Relaxed surfaces of Sn3Se4 (R-3m)

Miller indices refer to the conventional cell with roughly a = 4.1 Å, c = 40.0 Å. A slab's termination, or an adsorbate's site, needn't be the most stable one. Unless it was free, the lattice is the bulk crystal's, which may come from another functional.

A (0001) slab with H added as an adsorbate (HSe12Sn9), relaxed in RPBE with the first 15 atoms held:
22
Lattice="0 7.0079 0 -6.069 3.504 0 0 0 24.5723" pbc="T T F"
Se 0 0 5.698
Se -2.023 3.504 5.698
Se -4.046 7.008 5.698
Sn -2.023 1.168 7.214
Sn -4.046 4.672 7.214
Sn 0 4.672 7.214
Se -4.046 2.336 9.285
Se 0 2.336 9.285
Se -2.023 5.84 9.285
Sn 0 0 11.036
Sn -2.023 3.504 11.036
Sn -4.046 7.008 11.036
Se -2.023 1.168 12.787
Se -4.046 4.672 12.787
Se 0 4.672 12.787
Sn -2.228 5.722 14.707
Sn -0.077 2.304 14.991
Sn -4.112 9.293 14.991
Se -2.087 3.513 16.438
Se -4.07 6.948 16.438
Se -5.984 3.553 16.831
H -4.83 4.219 17.49

A (0001) slab with H added as an adsorbate (HSe12Sn9), relaxed in RPBE with the first 15 atoms held:
22
Lattice="0 7.0079 0 -6.069 3.504 0 0 0 24.5723" pbc="T T F"
Se 0 0 5.698
Se -2.023 3.504 5.698
Se -4.046 7.008 5.698
Sn -2.023 1.168 7.214
Sn -4.046 4.672 7.214
Sn 0 4.672 7.214
Se -4.046 2.336 9.285
Se 0 2.336 9.285
Se -2.023 5.84 9.285
Sn 0 0 11.036
Sn -2.023 3.504 11.036
Sn -4.046 7.008 11.036
Se -2.023 1.168 12.787
Se -4.046 4.672 12.787
Se 0 4.672 12.787
Sn 0 2.42 14.911
Sn -2.176 5.726 14.898
Sn -3.893 9.23 14.898
Se 0 0.007 16.486
Se -2.009 3.456 16.508
Se -4.06 6.96 16.508
H 0 0.479 17.904

A (0001) slab with H added as an adsorbate (HSe12Sn9), relaxed in RPBE with the first 15 atoms held:
22
Lattice="0 7.0079 0 -6.069 3.504 0 0 0 24.5723" pbc="T T F"
Se 0 0 5.698
Se -2.023 3.504 5.698
Se -4.046 7.008 5.698
Sn -2.023 1.168 7.214
Sn -4.046 4.672 7.214
Sn 0 4.672 7.214
Se -4.046 2.336 9.285
Se 0 2.336 9.285
Se -2.023 5.84 9.285
Sn 0 0 11.036
Sn -2.023 3.504 11.036
Sn -4.046 7.008 11.036
Se -2.023 1.168 12.787
Se -4.046 4.672 12.787
Se 0 4.672 12.787
H -4.046 2.336 14.262
Sn 0 2.336 15.014
Sn -2.023 5.84 15.014
Sn -4.046 2.336 15.984
Se -0.102 0.059 16.817
Se -1.921 3.563 16.817
Se -4.046 6.891 16.817

A (0001) slab with OH added as an adsorbate (HOSe12Sn9), relaxed in RPBE with the first 15 atoms held:
23
Lattice="0 7.0079 0 -6.069 3.504 0 0 0 24.5723" pbc="T T F"
Se 0 0 5.698
Se -2.023 3.504 5.698
Se -4.046 7.008 5.698
Sn -2.023 1.168 7.214
Sn -4.046 4.672 7.214
Sn 0 4.672 7.214
Se -4.046 2.336 9.285
Se 0 2.336 9.285
Se -2.023 5.84 9.285
Sn 0 0 11.036
Sn -2.023 3.504 11.036
Sn -4.046 7.008 11.036
Se -2.023 1.168 12.787
Se -4.046 4.672 12.787
Se 0 4.672 12.787
H -1.025 5.263 15.592
O -1.605 5.598 16.299
Sn -4.835 5.306 17
Sn -2.967 8.542 17
Sn -1.047 5.276 18.248
Se -0.943 2.564 18.6
Se -4.715 3.039 18.6
Se -3.312 6.584 18.959

A (0001) slab with OH added as an adsorbate (HOSe12Sn9), relaxed in RPBE with the first 15 atoms held:
23
Lattice="0 7.0079 0 -6.069 3.504 0 0 0 24.5723" pbc="T T F"
Se 0 0 5.698
Se -2.023 3.504 5.698
Se -4.046 7.008 5.698
Sn -2.023 1.168 7.214
Sn -4.046 4.672 7.214
Sn 0 4.672 7.214
Se -4.046 2.336 9.285
Se 0 2.336 9.285
Se -2.023 5.84 9.285
Sn 0 0 11.036
Sn -2.023 3.504 11.036
Sn -4.046 7.008 11.036
Se -2.023 1.168 12.787
Se -4.046 4.672 12.787
Se 0 4.672 12.787
Sn -4.052 2.342 14.721
Sn -0.008 2.338 14.721
Se -2.025 3.289 16.553
Se -5.884 3.613 16.553
Se -4.269 7.136 16.565
Sn -2.054 5.858 16.986
O -2.186 5.934 18.986
H -1.427 5.496 19.407

A (0001) slab with O added as an adsorbate (OSe12Sn9), relaxed in RPBE with the first 15 atoms held:
22
Lattice="0 7.0079 0 -6.069 3.504 0 0 0 24.5723" pbc="T T F"
Se 0 0 5.698
Se -2.023 3.504 5.698
Se -4.046 7.008 5.698
Sn -2.023 1.168 7.214
Sn -4.046 4.672 7.214
Sn 0 4.672 7.214
Se -4.046 2.336 9.285
Se 0 2.336 9.285
Se -2.023 5.84 9.285
Sn 0 0 11.036
Sn -2.023 3.504 11.036
Sn -4.046 7.008 11.036
Se -2.023 1.168 12.787
Se -4.046 4.672 12.787
Se 0 4.672 12.787
Sn -3.991 2.32 14.767
Sn -6.055 5.895 14.767
Sn -2.082 5.806 15.027
Se -2.031 3.345 16.342
Se -4.187 7.08 16.342
Se -5.519 3.822 16.619
O -0.98 6.442 16.751

A (0001) slab with O added as an adsorbate (OSe12Sn9), relaxed in RPBE with the first 15 atoms held:
22
Lattice="0 7.0079 0 -6.069 3.504 0 0 0 24.5723" pbc="T T F"
Se 0 0 5.698
Se -2.023 3.504 5.698
Se -4.046 7.008 5.698
Sn -2.023 1.168 7.214
Sn -4.046 4.672 7.214
Sn 0 4.672 7.214
Se -4.046 2.336 9.285
Se 0 2.336 9.285
Se -2.023 5.84 9.285
Sn 0 0 11.036
Sn -2.023 3.504 11.036
Sn -4.046 7.008 11.036
Se -2.023 1.168 12.787
Se -4.046 4.672 12.787
Se 0 4.672 12.787
Sn -3.908 2.256 14.806
Sn -0.001 2.494 14.812
Sn -2.16 5.762 14.812
Se 0 0 16.26
Se -2.025 3.503 16.391
Se -4.046 7.01 16.391
O -0.01 0.005 17.939

A (0001) slab with CO added as an adsorbate (COSe12Sn9), relaxed in RPBE with the first 15 atoms held:
23
Lattice="0 7.0079 0 -6.069 3.504 0 0 0 24.5723" pbc="T T F"
Se 0 0 5.698
Se -2.023 3.504 5.698
Se -4.046 7.008 5.698
Sn -2.023 1.168 7.214
Sn -4.046 4.672 7.214
Sn 0 4.672 7.214
Se -4.046 2.336 9.285
Se 0 2.336 9.285
Se -2.023 5.84 9.285
Sn 0 0 11.036
Sn -2.023 3.504 11.036
Sn -4.046 7.008 11.036
Se -2.023 1.168 12.787
Se -4.046 4.672 12.787
Se 0 4.672 12.787
Sn -4.046 2.336 14.847
Sn 0.001 2.336 14.846
Sn -2.024 5.841 14.845
Se -0.001 0.001 16.36
Se -2.023 3.505 16.36
Se -4.045 7.007 16.36
C -6.005 8.184 20.519
O -0.671 4.688 21.39

A (0001) slab with Se2Sn beyond the crystal's formula (Se10Sn7), relaxed in r2SCAN+rVV10:
17
Lattice="4.046 0 0 -2.023 3.504 0 0 0 43.7086" pbc="T T F"
Se 0 0 7.437
Sn 2.023 1.168 8.882
Se 0 2.336 10.688
Sn 0 0 12.431
Se 2.023 1.168 13.883
Se 0 0 16.777
Sn 2.023 1.168 18.232
Se 0 2.336 20.187
Sn 0 0 21.854
Se 2.023 1.168 23.521
Sn 0 2.336 25.477
Se 0 0 26.931
Se 0 2.336 29.826
Sn 0 0 31.278
Se 2.023 1.168 33.021
Sn 0 2.336 34.827
Se 0 0 36.271

A (0001) slab with Sn beyond the crystal's formula (Se20Sn16), relaxed in r2SCAN+rVV10:
36
Lattice="4.046 0 0 0 7.0079 0 0 0 47.645" pbc="T T F"
Sn 0 6.96 7.267
Se 2.023 1.151 8.66
Se 0 4.843 8.925
Sn 2.023 5.875 10.593
Sn 0 2.366 10.723
Se 0 0.066 12.307
Se 2.023 3.531 12.255
Sn 2.023 1.118 14.326
Sn 0 4.668 14.41
Se 0 2.268 15.785
Se 2.023 5.868 15.856
Se 2.023 1.174 18.743
Se 0 4.672 18.748
Sn 0 2.338 20.199
Sn 2.023 5.843 20.198
Se 2.023 3.504 22.15
Se 0 0.003 22.153
Sn 2.023 1.168 23.822
Sn 0 4.672 23.822
Se 0 2.333 25.492
Se 2.023 5.84 25.495
Sn 2.023 3.501 27.447
Sn 0 7.006 27.446
Se 2.023 1.162 28.902
Se 0 4.672 28.897
Se 2.023 3.476 31.789
Se 0 0.068 31.86
Sn 0 4.675 33.235
Sn 2.023 1.217 33.319
Se 0 2.27 35.338
Se 2.023 5.813 35.39
Sn 0 6.978 36.922
Sn 2.023 3.469 37.052
Se 0 4.501 38.72
Se 2.023 1.185 38.985
Sn 0 2.384 40.378

A (0001) slab with N added as an adsorbate (NSe12Sn9), relaxed in RPBE with the first 15 atoms held:
22
Lattice="0 7.0079 0 -6.069 3.504 0 0 0 24.5723" pbc="T T F"
Se 0 0 5.698
Se -2.023 3.504 5.698
Se -4.046 7.008 5.698
Sn -2.023 1.168 7.214
Sn -4.046 4.672 7.214
Sn 0 4.672 7.214
Se -4.046 2.336 9.285
Se 0 2.336 9.285
Se -2.023 5.84 9.285
Sn 0 0 11.036
Sn -2.023 3.504 11.036
Sn -4.046 7.008 11.036
Se -2.023 1.168 12.787
Se -4.046 4.672 12.787
Se 0 4.672 12.787
Sn -3.88 2.24 14.773
Sn 0 2.528 14.773
Sn -2.189 5.744 14.773
Se 0 0 16.378
Se -2.023 3.504 16.37
Se -4.046 7.008 16.37
N 0 0 18.053

A (0001) slab with N added as an adsorbate (NSe12Sn9), relaxed in RPBE with the first 15 atoms held:
22
Lattice="0 7.0079 0 -6.069 3.504 0 0 0 24.5723" pbc="T T F"
Se 0 0 5.698
Se -2.023 3.504 5.698
Se -4.046 7.008 5.698
Sn -2.023 1.168 7.214
Sn -4.046 4.672 7.214
Sn 0 4.672 7.214
Se -4.046 2.336 9.285
Se 0 2.336 9.285
Se -2.023 5.84 9.285
Sn 0 0 11.036
Sn -2.023 3.504 11.036
Sn -4.046 7.008 11.036
Se -2.023 1.168 12.787
Se -4.046 4.672 12.787
Se 0 4.672 12.787
Sn -3.903 2.253 14.686
Sn -2.011 5.703 14.748
Sn -5.945 5.898 14.748
Se -1.985 3.413 16.349
Se -3.948 7.02 16.349
Se -0.41 0.237 16.741
N -1.882 1.087 17.185

A (0001) slab with N added as an adsorbate (NSe12Sn9), relaxed in RPBE with the first 15 atoms held:
22
Lattice="0 7.0079 0 -6.069 3.504 0 0 0 24.5723" pbc="T T F"
Se 0 0 5.698
Se -2.023 3.504 5.698
Se -4.046 7.008 5.698
Sn -2.023 1.168 7.214
Sn -4.046 4.672 7.214
Sn 0 4.672 7.214
Se -4.046 2.336 9.285
Se 0 2.336 9.285
Se -2.023 5.84 9.285
Sn 0 0 11.036
Sn -2.023 3.504 11.036
Sn -4.046 7.008 11.036
Se -2.023 1.168 12.787
Se -4.046 4.672 12.787
Se 0 4.672 12.787
N -2.023 1.168 14.563
Sn -3.939 2.274 15.627
Sn -0.107 2.274 15.627
Sn -2.023 5.963 15.627
Se -6.065 3.501 17.146
Se -2.023 3.509 17.146
Se -4.05 7.005 17.146

A (0001) slab with CO2H added as an adsorbate (CHO2Se12Sn9), relaxed in RPBE with the first 15 atoms held:
25
Lattice="0 7.0079 0 -6.069 3.504 0 0 0 24.5723" pbc="T T F"
Se 0 0 5.698
Se -2.023 3.504 5.698
Se -4.046 7.008 5.698
Sn -2.023 1.168 7.214
Sn -4.046 4.672 7.214
Sn 0 4.672 7.214
Se -4.046 2.336 9.285
Se 0 2.336 9.285
Se -2.023 5.84 9.285
Sn 0 0 11.036
Sn -2.023 3.504 11.036
Sn -4.046 7.008 11.036
Se -2.023 1.168 12.787
Se -4.046 4.672 12.787
Se 0 4.672 12.787
Sn -2.146 5.78 14.931
Sn -6.064 5.94 14.924
Sn -3.958 9.289 14.898
Se -6.03 3.486 16.538
Se -2.059 3.497 16.519
Se -4.064 7.024 16.503
H -3.984 3.607 18.331
C -5.886 3.634 18.617
O -4.632 3.661 19.07
O -0.809 7.191 19.28
